Relaxed structures from a DFT study of Ta(NMe2)5 adsorbed on bare C54-TiSi2(001)

They can include metastable forms and reference structures, such as a clean host or a free molecule. Learned potentials proposed many of the starting structures, and made any amorphous part.

A slab (C10H30N5Si64TaTi32), relaxed in r2SCAN+rVV10 with the first 48 atoms held:
142
Lattice="12.5473 0 0 -1.763 12.492 0 0 0 30" pbc="T T F"
Si 4.962 0.254 5
Ti 2.242 0.781 5
Si 12.07 1.307 5
Si 9.447 1.816 5
Ti 6.727 2.342 5
Si 4.008 2.869 5
Si 1.384 3.377 5
Ti 11.212 3.904 5
Si 8.493 4.43 5
Si 5.869 4.939 5
Ti 3.15 5.465 5
Si 0.43 5.992 5
Si 10.354 6.5 5
Ti 7.635 7.027 5
Si 4.915 7.553 5
Si 2.292 8.062 5
Ti -0.428 8.588 5
Si 9.4 9.115 5
Si 6.776 9.623 5
Ti 4.057 10.15 5
Si 1.337 10.676 5
Si -1.286 11.184 5
Ti 8.542 11.711 5
Si 5.822 12.238 5
Ti 0 0 7.127
Si 9.828 0.527 7.127
Si 7.204 1.035 7.127
Ti 4.485 1.562 7.127
Si 1.765 2.088 7.127
Si 11.689 2.596 7.127
Ti 8.97 3.123 7.127
Si 6.25 3.65 7.127
Si 3.627 4.158 7.127
Ti 0.907 4.684 7.127
Si 10.735 5.211 7.127
Si 8.112 5.719 7.127
Ti 5.392 6.246 7.127
Si 2.673 6.773 7.127
Si 0.049 7.281 7.127
Ti 9.877 7.808 7.127
Si 7.157 8.334 7.127
Si 4.534 8.842 7.127
Ti 1.815 9.369 7.127
Si -0.905 9.896 7.127
Si 9.019 10.404 7.127
Ti 6.299 10.931 7.127
Si 3.58 11.457 7.127
Si 0.956 11.965 7.127
Ti 2.696 3.123 9.24
Ti -0.883 6.248 9.245
Ti 8.088 9.369 9.245
Ti 4.511 12.491 9.245
Si 3.537 0.578 9.298
Si 0.908 1.079 9.268
Ti 10.755 1.563 9.349
Si 8.06 2.055 9.256
Si 5.423 2.551 9.308
Si -0.032 3.697 9.308
Si 9.88 4.191 9.256
Ti 7.184 4.684 9.349
Si 4.484 5.167 9.267
Si 1.854 5.669 9.298
Si 8.934 6.828 9.286
Si 6.289 7.322 9.253
Ti 3.603 7.811 9.343
Si 0.909 8.295 9.277
Si 10.827 8.791 9.288
Si 5.349 9.948 9.288
Si 2.72 10.444 9.276
Ti 0.026 10.927 9.343
Si 9.888 11.415 9.253
Si 7.242 11.911 9.287
Si 11.254 0.01 11.371
Ti 8.605 0.731 11.38
Si 3.105 1.935 11.446
Ti 0.373 2.387 11.443
Si 10.228 3.094 11.382
Si 7.709 3.152 11.382
Ti 5.018 3.86 11.443
Si 2.287 4.311 11.446
Ti 9.333 5.515 11.38
Si 6.683 6.235 11.371
Si 4.153 6.311 11.368
Ti 1.441 6.958 11.426
Ti 5.754 8.636 11.387
Si 3.071 9.328 11.411
Si 0.557 9.411 11.411
Ti 10.421 10.103 11.388
Ti 2.187 11.779 11.424
Si -0.525 12.426 11.369
Si 5.877 1.172 11.457
Si -0.487 5.076 11.457
Si 11.235 7.439 11.464
Si 8.514 8.197 11.47
Si 7.662 10.541 11.471
Si 4.938 11.301 11.465
H -0.048 1.592 13.449
H 5.443 4.657 13.447
H 5.026 2.874 13.613
H 0.353 3.38 13.614
H 1.416 6.34 13.819
H 2.189 12.412 13.825
C 0.045 2.467 14.144
C 5.34 3.784 14.144
H 2.247 0.297 14.206
H 3.125 5.958 14.189
H 11.567 2.631 14.509
H 6.362 3.613 14.514
C 3.233 0.168 14.644
C 2.143 6.092 14.632
H 5.715 0.957 14.95
H -0.338 5.303 14.941
N 0.965 2.169 15.198
N 4.417 4.092 15.193
H 0.31 0.154 15.349
N 3.667 1.356 15.337
N 1.71 4.907 15.331
H 5.077 6.106 15.332
H 2.155 6.975 15.289
H 1.465 11.778 15.303
Ta 2.69 3.133 15.691
C 5.036 1.151 15.794
C 0.34 5.11 15.786
C 0.49 1.039 15.978
C 4.892 5.227 15.967
H 5.4 2.019 16.344
H -0.024 4.242 16.337
H 0.282 5.987 16.447
H 5.094 0.275 16.455
H 12.087 1.282 16.476
H 5.839 4.984 16.47
H 1.214 0.76 16.744
H 4.165 5.513 16.728
N 2.693 3.135 17.667
H 3.315 1.136 17.883
H 2.065 5.132 17.89
C 3.052 1.996 18.496
C 2.34 4.275 18.5
H 3.907 2.237 19.142
H 3.184 4.56 19.143
H 2.215 1.714 19.151
H 1.496 4.03 19.157

A slab (C10H30N5Si64TaTi32), relaxed in r2SCAN+rVV10 with the first 48 atoms held:
142
Lattice="12.5473 0 0 -1.763 12.492 0 0 0 30" pbc="T T F"
Si 4.962 0.254 5
Ti 2.242 0.781 5
Si 12.07 1.307 5
Si 9.447 1.816 5
Ti 6.727 2.342 5
Si 4.008 2.869 5
Si 1.384 3.377 5
Ti 11.212 3.904 5
Si 8.493 4.43 5
Si 5.869 4.939 5
Ti 3.15 5.465 5
Si 0.43 5.992 5
Si 10.354 6.5 5
Ti 7.635 7.027 5
Si 4.915 7.553 5
Si 2.292 8.062 5
Ti -0.428 8.588 5
Si 9.4 9.115 5
Si 6.776 9.623 5
Ti 4.057 10.15 5
Si 1.337 10.676 5
Si -1.286 11.184 5
Ti 8.542 11.711 5
Si 5.822 12.238 5
Ti 0 0 7.127
Si 9.828 0.527 7.127
Si 7.204 1.035 7.127
Ti 4.485 1.562 7.127
Si 1.765 2.088 7.127
Si 11.689 2.596 7.127
Ti 8.97 3.123 7.127
Si 6.25 3.65 7.127
Si 3.627 4.158 7.127
Ti 0.907 4.684 7.127
Si 10.735 5.211 7.127
Si 8.112 5.719 7.127
Ti 5.392 6.246 7.127
Si 2.673 6.773 7.127
Si 0.049 7.281 7.127
Ti 9.877 7.808 7.127
Si 7.157 8.334 7.127
Si 4.534 8.842 7.127
Ti 1.815 9.369 7.127
Si -0.905 9.896 7.127
Si 9.019 10.404 7.127
Ti 6.299 10.931 7.127
Si 3.58 11.457 7.127
Si 0.956 11.965 7.127
Ti 6.274 -0.001 9.236
Ti 2.696 3.122 9.242
Ti -0.881 6.246 9.25
Ti 8.088 9.37 9.24
Si 3.541 0.576 9.289
Si 0.91 1.066 9.259
Ti 10.759 1.566 9.349
Si 8.06 2.052 9.254
Si 5.423 2.553 9.306
Si -0.043 3.704 9.289
Si 9.878 4.197 9.272
Ti 7.181 4.687 9.347
Si 4.491 5.165 9.263
Si 1.849 5.672 9.294
Si 8.935 6.818 9.295
Si 6.293 7.328 9.263
Ti 3.603 7.806 9.345
Si 0.907 8.296 9.271
Si 10.827 8.788 9.288
Si 5.361 9.938 9.305
Si 2.725 10.438 9.257
Ti 0.026 10.927 9.35
Si 9.874 11.428 9.259
Si 7.244 11.916 9.288
Si 11.293 0.048 11.395
Ti 8.599 0.737 11.389
Si 3.092 1.911 11.445
Ti 0.345 2.377 11.386
Si 10.216 3.08 11.411
Si 7.695 3.155 11.365
Ti 4.998 3.848 11.444
Si 2.211 4.299 11.439
Ti 9.331 5.519 11.419
Si 6.645 6.207 11.369
Si 4.133 6.287 11.368
Ti 1.45 6.973 11.413
Si 8.586 8.19 11.429
Ti 5.791 8.646 11.445
Si 3.093 9.334 11.373
Si 0.572 9.412 11.409
Ti 10.441 10.117 11.384
Si 7.694 10.588 11.437
Ti 2.187 11.755 11.39
Si -0.503 12.448 11.395
Si 5.854 1.161 11.454
Si -0.466 5.063 11.475
Si 11.248 7.429 11.474
Si 4.933 11.327 11.455
H 5.633 3.141 13.418
H 5.196 9.334 13.464
H 4.206 4.276 13.644
H 6.665 8.242 13.617
H 8.902 6.041 13.727
H 2.056 6.482 13.834
C 4.912 3.598 14.144
H 7.798 4.664 14.064
H 3.15 7.848 14.188
C 5.97 8.904 14.152
H 4.331 2.741 14.513
C 8.361 5.472 14.524
H 6.548 9.778 14.484
C 2.599 7.027 14.64
H 8.712 8.06 14.846
H 2.234 4.445 14.963
H 7.176 2.839 15.235
N 5.617 4.281 15.184
H 9.154 5.045 15.155
N 5.35 8.207 15.236
N 3.478 6.125 15.348
N 7.501 6.365 15.264
H 1.816 7.435 15.297
H 3.784 9.632 15.417
Ta 5.497 6.239 15.717
C 8.291 7.511 15.702
C 2.699 4.98 15.805
C 6.474 3.356 15.906
C 4.538 9.114 16.029
H 9.14 7.179 16.316
H 7.688 8.2 16.294
H 5.874 2.582 16.407
H 3.322 4.279 16.361
H 1.882 5.311 16.462
H 5.166 9.888 16.493
H 7.06 3.877 16.665
H 4.014 8.579 16.821
N 5.536 6.219 17.692
H 7.616 5.949 17.86
H 3.464 6.48 17.946
C 6.738 6.058 18.493
C 4.366 6.362 18.543
H 6.659 5.17 19.136
H 6.888 6.926 19.149
H 4.241 5.483 19.189
H 4.467 7.239 19.197

A slab (C10H30N5Si64TaTi32), relaxed in r2SCAN+rVV10 with the first 48 atoms held:
142
Lattice="12.5473 0 0 -1.763 12.492 0 0 0 30" pbc="T T F"
Si 4.962 0.254 5
Ti 2.242 0.781 5
Si 12.07 1.307 5
Si 9.447 1.816 5
Ti 6.727 2.342 5
Si 4.008 2.869 5
Si 1.384 3.377 5
Ti 11.212 3.904 5
Si 8.493 4.43 5
Si 5.869 4.939 5
Ti 3.15 5.465 5
Si 0.43 5.992 5
Si 10.354 6.5 5
Ti 7.635 7.027 5
Si 4.915 7.553 5
Si 2.292 8.062 5
Ti -0.428 8.588 5
Si 9.4 9.115 5
Si 6.776 9.623 5
Ti 4.057 10.15 5
Si 1.337 10.676 5
Si -1.286 11.184 5
Ti 8.542 11.711 5
Si 5.822 12.238 5
Ti 0 0 7.127
Si 9.828 0.527 7.127
Si 7.204 1.035 7.127
Ti 4.485 1.562 7.127
Si 1.765 2.088 7.127
Si 11.689 2.596 7.127
Ti 8.97 3.123 7.127
Si 6.25 3.65 7.127
Si 3.627 4.158 7.127
Ti 0.907 4.684 7.127
Si 10.735 5.211 7.127
Si 8.112 5.719 7.127
Ti 5.392 6.246 7.127
Si 2.673 6.773 7.127
Si 0.049 7.281 7.127
Ti 9.877 7.808 7.127
Si 7.157 8.334 7.127
Si 4.534 8.842 7.127
Ti 1.815 9.369 7.127
Si -0.905 9.896 7.127
Si 9.019 10.404 7.127
Ti 6.299 10.931 7.127
Si 3.58 11.457 7.127
Si 0.956 11.965 7.127
Si 3.56 0.499 9.238
Ti 7.181 4.681 9.245
Si 1.803 5.757 9.248
Ti 3.608 7.806 9.243
Ti 0.017 10.937 9.245
Ti 6.267 0.001 9.349
Ti 10.758 1.554 9.261
Si 8.034 2.135 9.298
Si 5.394 2.626 9.256
Ti 2.713 3.126 9.33
Si 0.014 3.572 9.294
Si 9.923 4.103 9.278
Si 4.455 5.261 9.284
Ti -0.877 6.248 9.329
Si 8.974 6.736 9.272
Si 6.344 7.228 9.287
Si 0.866 8.386 9.283
Si 10.785 8.879 9.277
Ti 8.091 9.361 9.335
Si 5.402 9.853 9.25
Si 2.755 10.348 9.283
Si 9.837 11.509 9.317
Si 7.206 12.009 9.257
Si 0.931 1.034 9.356
Si 3.232 1.609 11.335
Si -0.3 4.79 11.345
Si 7.543 10.864 11.343
Ti 8.393 0.798 11.419
Si 5.754 1.534 11.4
Si 10.279 2.789 11.395
Ti 4.869 3.958 11.374
Si 2.235 4.675 11.362
Ti 9.512 5.393 11.403
Ti 1.28 7.073 11.381
Si 11.118 7.732 11.401
Si 8.597 7.836 11.413
Ti 5.929 8.534 11.382
Si 0.519 9.716 11.422
Ti 10.264 10.203 11.434
Si 5.007 10.937 11.372
Ti 2.358 11.68 11.367
Si -0.409 12.148 11.431
Si 7.59 3.497 11.456
Si 6.789 5.867 11.472
Si 4.011 6.647 11.479
Si 3.17 8.995 11.46
Si 11.142 0.427 11.55
Ti 0.454 2.297 11.688
H 6.26 12.469 13.407
H 10.95 10.265 13.498
H 9.214 10.867 13.52
H 8.64 1.707 13.578
H 10.855 4.412 13.611
N 0.657 2.365 13.921
H 1.925 0.649 14.001
H 2.774 2.2 14.001
C 8.444 0.755 14.089
H 1.781 4.156 14.064
C 10.111 10.669 14.117
H 0.048 4.405 14.195
H 9.195 4.552 14.224
C 1.886 1.668 14.37
C 0.851 3.729 14.461
C 10.236 4.3 14.501
N 9.633 0.256 14.733
H 7.627 0.938 14.801
Ta 11.424 1.225 14.779
H 9.874 9.851 14.812
H 7.128 10.761 14.758
H 0.011 11.152 14.847
N 10.571 11.856 14.803
N 10.306 2.959 15.042
H 10.557 5.056 15.236
C 7.519 11.528 15.443
H 1.946 1.664 15.467
C -0.785 11.452 15.544
H 0.951 3.702 15.552
H 8.307 3.132 15.717
H 8.373 11.116 15.972
C 9.306 2.911 16.112
H -0.996 10.578 16.176
H 6.729 11.734 16.181
H -0.412 12.254 16.173
H 9.283 1.937 16.598
N 11.88 1.313 16.731
H 11.931 3.419 16.841
H 9.521 3.672 16.874
H 9.917 11.757 17.195
C 12.103 2.549 17.469
C 11.83 0.22 17.687
H 0.585 2.592 17.852
H 0.206 0.163 18.281
H 11.433 2.608 18.336
H 11.002 0.378 18.392

A slab (C10H30N5Si64TaTi32), relaxed in r2SCAN+rVV10 with the first 48 atoms held:
142
Lattice="12.5473 0 0 -1.763 12.492 0 0 0 30" pbc="T T F"
Si 4.962 0.254 5
Ti 2.242 0.781 5
Si 12.07 1.307 5
Si 9.447 1.816 5
Ti 6.727 2.342 5
Si 4.008 2.869 5
Si 1.384 3.377 5
Ti 11.212 3.904 5
Si 8.493 4.43 5
Si 5.869 4.939 5
Ti 3.15 5.465 5
Si 0.43 5.992 5
Si 10.354 6.5 5
Ti 7.635 7.027 5
Si 4.915 7.553 5
Si 2.292 8.062 5
Ti -0.428 8.588 5
Si 9.4 9.115 5
Si 6.776 9.623 5
Ti 4.057 10.15 5
Si 1.337 10.676 5
Si -1.286 11.184 5
Ti 8.542 11.711 5
Si 5.822 12.238 5
Ti 0 0 7.127
Si 9.828 0.527 7.127
Si 7.204 1.035 7.127
Ti 4.485 1.562 7.127
Si 1.765 2.088 7.127
Si 11.689 2.596 7.127
Ti 8.97 3.123 7.127
Si 6.25 3.65 7.127
Si 3.627 4.158 7.127
Ti 0.907 4.684 7.127
Si 10.735 5.211 7.127
Si 8.112 5.719 7.127
Ti 5.392 6.246 7.127
Si 2.673 6.773 7.127
Si 0.049 7.281 7.127
Ti 9.877 7.808 7.127
Si 7.157 8.334 7.127
Si 4.534 8.842 7.127
Ti 1.815 9.369 7.127
Si -0.905 9.896 7.127
Si 9.019 10.404 7.127
Ti 6.299 10.931 7.127
Si 3.58 11.457 7.127
Si 0.956 11.965 7.127
Ti 6.275 0.001 9.249
Ti 2.698 3.123 9.244
Ti -0.876 6.244 9.239
Si 6.296 7.332 9.247
Si 3.536 0.573 9.287
Si 0.908 1.073 9.278
Si 8.077 2.04 9.255
Si 5.43 2.54 9.287
Si -0.036 3.692 9.309
Si 9.872 4.205 9.271
Ti 7.171 4.693 9.341
Si 4.477 5.189 9.258
Si 1.848 5.67 9.292
Si 8.935 6.819 9.308
Ti 3.599 7.809 9.348
Si 0.903 8.305 9.263
Si 10.821 8.789 9.29
Ti 8.085 9.367 9.25
Si 5.352 9.951 9.289
Si 2.726 10.441 9.262
Ti 0.028 10.929 9.336
Si 9.885 11.411 9.252
Si 7.241 11.915 9.305
Ti 10.758 1.564 9.352
Si 7.687 3.161 11.345
Si 11.262 0 11.361
Ti 8.608 0.749 11.422
Si 3.169 1.925 11.433
Ti 0.392 2.384 11.44
Si 10.221 3.091 11.381
Ti 5.028 3.866 11.371
Si -0.448 5.051 11.445
Ti 9.348 5.521 11.442
Si 6.624 6.226 11.352
Si 4.109 6.286 11.405
Ti 1.443 6.989 11.392
Si 11.25 7.442 11.44
Ti 5.75 8.642 11.39
Si 3.065 9.326 11.396
Si 0.552 9.43 11.397
Ti 10.411 10.093 11.396
Ti 2.178 11.754 11.396
Si -0.518 12.406 11.394
Si 5.842 1.171 11.477
Si 2.291 4.323 11.453
Si 8.489 8.188 11.481
Si 7.665 10.539 11.481
Si 4.931 11.313 11.47
H 8.242 5.203 13.31
H 1.077 2.469 13.508
H 9.193 0.588 13.633
H 11.94 1.726 13.593
H 9.923 5.772 13.786
H 8.368 2.161 13.957
C 0.305 1.968 14.153
C 8.93 5.473 14.153
H 0.774 1.016 14.444
C 8.832 1.298 14.426
H -0.005 6.691 14.44
H 0.73 5.088 14.563
H 8.458 6.362 14.598
H 7.022 3.748 14.745
H 9.2 12.344 14.937
H 8.067 0.729 14.974
N 9.025 4.375 15.069
C 0.235 5.87 15.134
N 9.937 1.681 15.263
N -0.005 2.798 15.278
H 1.999 3.468 15.483
C 7.706 4.023 15.565
H 10.628 7.26 15.665
C 10.585 0.474 15.763
Ta 10.721 3.517 15.799
N 11.58 5.368 15.77
H 0.939 6.275 15.878
C 1.185 3.031 16.079
H 7.25 4.871 16.096
H 7.758 3.177 16.252
H 8.11 12.348 16.328
H 11.421 0.72 16.419
C 10.878 6.48 16.397
H 1.558 2.085 16.498
H 0.971 3.711 16.904
H 9.955 6.144 16.873
H 11.507 6.952 17.165
H 9.074 1.812 17.685
N 10.529 3.332 17.761
H -0.601 4.799 18.276
C 9.614 2.41 18.417
C 11.273 4.091 18.754
H 8.885 2.956 19.03
H 10.16 1.729 19.084
H 11.865 3.42 19.391
H 10.591 4.649 19.41

A slab (C10H30N5Si64TaTi32), relaxed in r2SCAN+rVV10 with the first 48 atoms held:
142
Lattice="12.5473 0 0 -1.763 12.492 0 0 0 30" pbc="T T F"
Si 4.962 0.254 5
Ti 2.242 0.781 5
Si 12.07 1.307 5
Si 9.447 1.816 5
Ti 6.727 2.342 5
Si 4.008 2.869 5
Si 1.384 3.377 5
Ti 11.212 3.904 5
Si 8.493 4.43 5
Si 5.869 4.939 5
Ti 3.15 5.465 5
Si 0.43 5.992 5
Si 10.354 6.5 5
Ti 7.635 7.027 5
Si 4.915 7.553 5
Si 2.292 8.062 5
Ti -0.428 8.588 5
Si 9.4 9.115 5
Si 6.776 9.623 5
Ti 4.057 10.15 5
Si 1.337 10.676 5
Si -1.286 11.184 5
Ti 8.542 11.711 5
Si 5.822 12.238 5
Ti 0 0 7.127
Si 9.828 0.527 7.127
Si 7.204 1.035 7.127
Ti 4.485 1.562 7.127
Si 1.765 2.088 7.127
Si 11.689 2.596 7.127
Ti 8.97 3.123 7.127
Si 6.25 3.65 7.127
Si 3.627 4.158 7.127
Ti 0.907 4.684 7.127
Si 10.735 5.211 7.127
Si 8.112 5.719 7.127
Ti 5.392 6.246 7.127
Si 2.673 6.773 7.127
Si 0.049 7.281 7.127
Ti 9.877 7.808 7.127
Si 7.157 8.334 7.127
Si 4.534 8.842 7.127
Ti 1.815 9.369 7.127
Si -0.905 9.896 7.127
Si 9.019 10.404 7.127
Ti 6.299 10.931 7.127
Si 3.58 11.457 7.127
Si 0.956 11.965 7.127
Ti 6.274 0.001 9.24
Ti 2.696 3.122 9.248
Si 4.489 5.165 9.249
Ti 11.664 6.246 9.243
Ti 8.087 9.368 9.248
Si 3.545 0.575 9.299
Si 0.907 1.074 9.257
Ti 10.758 1.56 9.348
Si 8.061 2.055 9.26
Si 5.431 2.544 9.289
Si -0.036 3.701 9.29
Si 9.88 4.189 9.26
Ti 7.185 4.684 9.34
Si 1.849 5.671 9.307
Si 8.93 6.826 9.291
Si 6.3 7.316 9.268
Si 0.917 8.286 9.273
Si 10.823 8.79 9.291
Si 5.356 9.945 9.296
Si 2.718 10.446 9.264
Ti 0.025 10.928 9.349
Si 9.875 11.425 9.262
Si 7.246 11.912 9.289
Ti 3.607 7.806 9.352
Si 11.299 0.046 11.401
Ti 8.618 0.742 11.387
Ti 0.369 2.392 11.394
Si 10.222 3.075 11.392
Si 7.709 3.171 11.394
Ti 5.031 3.851 11.391
Si -0.482 5.04 11.443
Ti 9.326 5.503 11.391
Si 6.662 6.19 11.398
Si 4.148 6.261 11.355
Ti 1.434 6.971 11.442
Ti 5.752 8.63 11.409
Si 3.066 9.337 11.38
Si 0.544 9.401 11.388
Ti 10.414 10.105 11.389
Si 4.967 11.324 11.446
Ti 2.203 11.764 11.413
Si -0.496 12.461 11.374
Si 5.879 1.197 11.454
Si 3.11 1.947 11.476
Si 2.29 4.297 11.476
Si 11.207 7.425 11.456
Si 8.51 8.191 11.471
Si 7.665 10.554 11.466
H 1.451 11.655 13.393
H 0.862 6.889 13.542
H 5.562 8.062 13.493
H 2.675 7.094 13.69
H 5.225 9.764 14.052
H 3.155 11.701 14.056
C 1.757 6.824 14.22
C 2.095 11.744 14.31
C 5.418 8.739 14.372
H 1.812 5.756 14.483
H -0.255 10.398 14.486
H 4.72 6.201 14.607
H 3.629 0.26 14.686
H 6.384 8.709 14.892
H -0.558 7.511 15.247
N 4.344 8.205 15.171
N 1.707 10.705 15.214
N 1.548 7.673 15.361
C 0.268 10.696 15.41
C 4.618 6.816 15.513
H -0.09 11.697 15.689
C 0.265 7.324 15.952
Ta 2.81 9.213 15.978
H 6.357 0.199 16.128
H 3.816 6.398 16.119
H 5.56 6.733 16.073
H 0.222 6.255 16.212
H -0.021 10.001 16.198
H 6.284 10.857 16.486
N 4.17 10.656 16.559
H 2.916 12.348 16.593
C 3.952 12.074 16.777
H 0.083 7.9 16.857
H 5.694 9.258 16.984
C 5.5 10.328 17.048
H 2.224 6.718 17.723
N 2.236 8.812 17.842
H 4.195 12.351 17.814
H 5.61 10.625 18.101
H 2.068 10.852 18.341
C 2.166 7.509 18.469
C 2.123 9.877 18.824
H 1.225 7.386 19.022
H 2.986 7.37 19.188
H 1.213 9.744 19.425
H 2.98 9.887 19.512

A slab (C10H30N5Si64TaTi32), relaxed in r2SCAN+rVV10 with the first 48 atoms held:
142
Lattice="12.5473 0 0 -1.763 12.492 0 0 0 30" pbc="T T F"
Si 4.962 0.254 5
Ti 2.242 0.781 5
Si 12.07 1.307 5
Si 9.447 1.816 5
Ti 6.727 2.342 5
Si 4.008 2.869 5
Si 1.384 3.377 5
Ti 11.212 3.904 5
Si 8.493 4.43 5
Si 5.869 4.939 5
Ti 3.15 5.465 5
Si 0.43 5.992 5
Si 10.354 6.5 5
Ti 7.635 7.027 5
Si 4.915 7.553 5
Si 2.292 8.062 5
Ti -0.428 8.588 5
Si 9.4 9.115 5
Si 6.776 9.623 5
Ti 4.057 10.15 5
Si 1.337 10.676 5
Si -1.286 11.184 5
Ti 8.542 11.711 5
Si 5.822 12.238 5
Ti 0 0 7.127
Si 9.828 0.527 7.127
Si 7.204 1.035 7.127
Ti 4.485 1.562 7.127
Si 1.765 2.088 7.127
Si 11.689 2.596 7.127
Ti 8.97 3.123 7.127
Si 6.25 3.65 7.127
Si 3.627 4.158 7.127
Ti 0.907 4.684 7.127
Si 10.735 5.211 7.127
Si 8.112 5.719 7.127
Ti 5.392 6.246 7.127
Si 2.673 6.773 7.127
Si 0.049 7.281 7.127
Ti 9.877 7.808 7.127
Si 7.157 8.334 7.127
Si 4.534 8.842 7.127
Ti 1.815 9.369 7.127
Si -0.905 9.896 7.127
Si 9.019 10.404 7.127
Ti 6.299 10.931 7.127
Si 3.58 11.457 7.127
Si 0.956 11.965 7.127
Si 3.58 0.492 9.236
Ti 10.763 1.566 9.242
Si -0.013 3.622 9.237
Si 1.82 5.735 9.228
Si 10.775 8.914 9.229
Si 2.774 10.397 9.248
Ti 0.021 10.948 9.231
Si 7.215 12.002 9.237
Si 0.94 0.994 9.276
Si 8.015 2.129 9.293
Si 5.407 2.619 9.306
Ti 2.675 3.114 9.325
Si 9.89 4.143 9.338
Ti 7.186 4.691 9.294
Si 4.477 5.155 9.296
Ti -0.861 6.249 9.336
Si 8.974 6.728 9.315
Ti 3.594 7.802 9.309
Si 0.887 8.4 9.27
Ti 8.094 9.379 9.3
Si 5.393 9.85 9.324
Si 9.835 11.503 9.294
Ti 4.521 12.471 9.268
Si 6.326 7.253 9.379
Si 5.771 1.305 11.344
Si 3.192 1.616 11.319
Si 2.094 4.624 11.321
Si -0.418 4.697 11.345
Ti 1.309 7.074 11.325
Si 11.228 7.813 11.293
Si 2.991 9.213 11.348
Si 7.521 10.851 11.294
Si 11.19 0.342 11.449
Ti 8.471 0.799 11.401
Ti 0.508 2.303 11.365
Si 7.648 3.378 11.421
Si 4.122 6.341 11.357
Si 8.632 7.98 11.369
Si 0.449 9.746 11.443
Ti 10.297 10.191 11.417
Si 4.967 11.098 11.411
Ti 2.298 11.71 11.395
Si -0.43 12.17 11.42
Si 10.307 2.727 11.456
Ti 9.452 5.465 11.608
Si 6.743 5.858 11.598
Ti 4.82 3.819 11.658
Ti 5.961 8.526 11.658
H 9.017 10.23 13.144
N 4.317 3.4 13.541
H 10.685 9.588 13.581
N 9.669 5.646 13.741
Ta 7.851 7.027 13.685
H 2.902 4.939 13.842
H 11.082 7.236 13.837
N 6.032 8.452 13.794
H 5.775 1.921 13.942
C 9.636 9.752 13.931
H -0.768 5.608 13.974
H 3.904 8.446 13.965
H 8.711 3.786 14.112
H 4.671 6.842 14.062
H 7.077 10.283 14.067
H 4.109 1.411 14.244
C 10.918 6.238 14.243
C 4.806 2.266 14.304
H 2.326 3.318 14.274
H 10.46 3.77 14.328
C 3.208 3.985 14.271
C 4.778 7.892 14.335
H 5.338 10.384 14.343
H 6.717 4.108 14.383
N 9.01 8.546 14.394
C 9.553 4.372 14.467
C 6.222 9.744 14.47
H 9.707 10.508 14.722
N 6.995 6.012 15.226
H 3.477 4.156 15.324
C 6.606 4.625 15.332
H 10.901 6.305 15.339
H 4.911 2.522 15.366
H 4.763 7.97 15.428
H 9.428 4.556 15.543
H 6.379 9.605 15.549
H 5.548 4.566 15.616
C 9.313 8.38 15.817
H 10.39 8.484 15.997
H 7.182 4.092 16.104
H 9.027 7.39 16.174
H 6.783 7.756 16.409
H 8.796 9.133 16.429
C 6.665 6.675 16.474
H 5.629 6.463 16.773
H 7.312 6.317 17.29
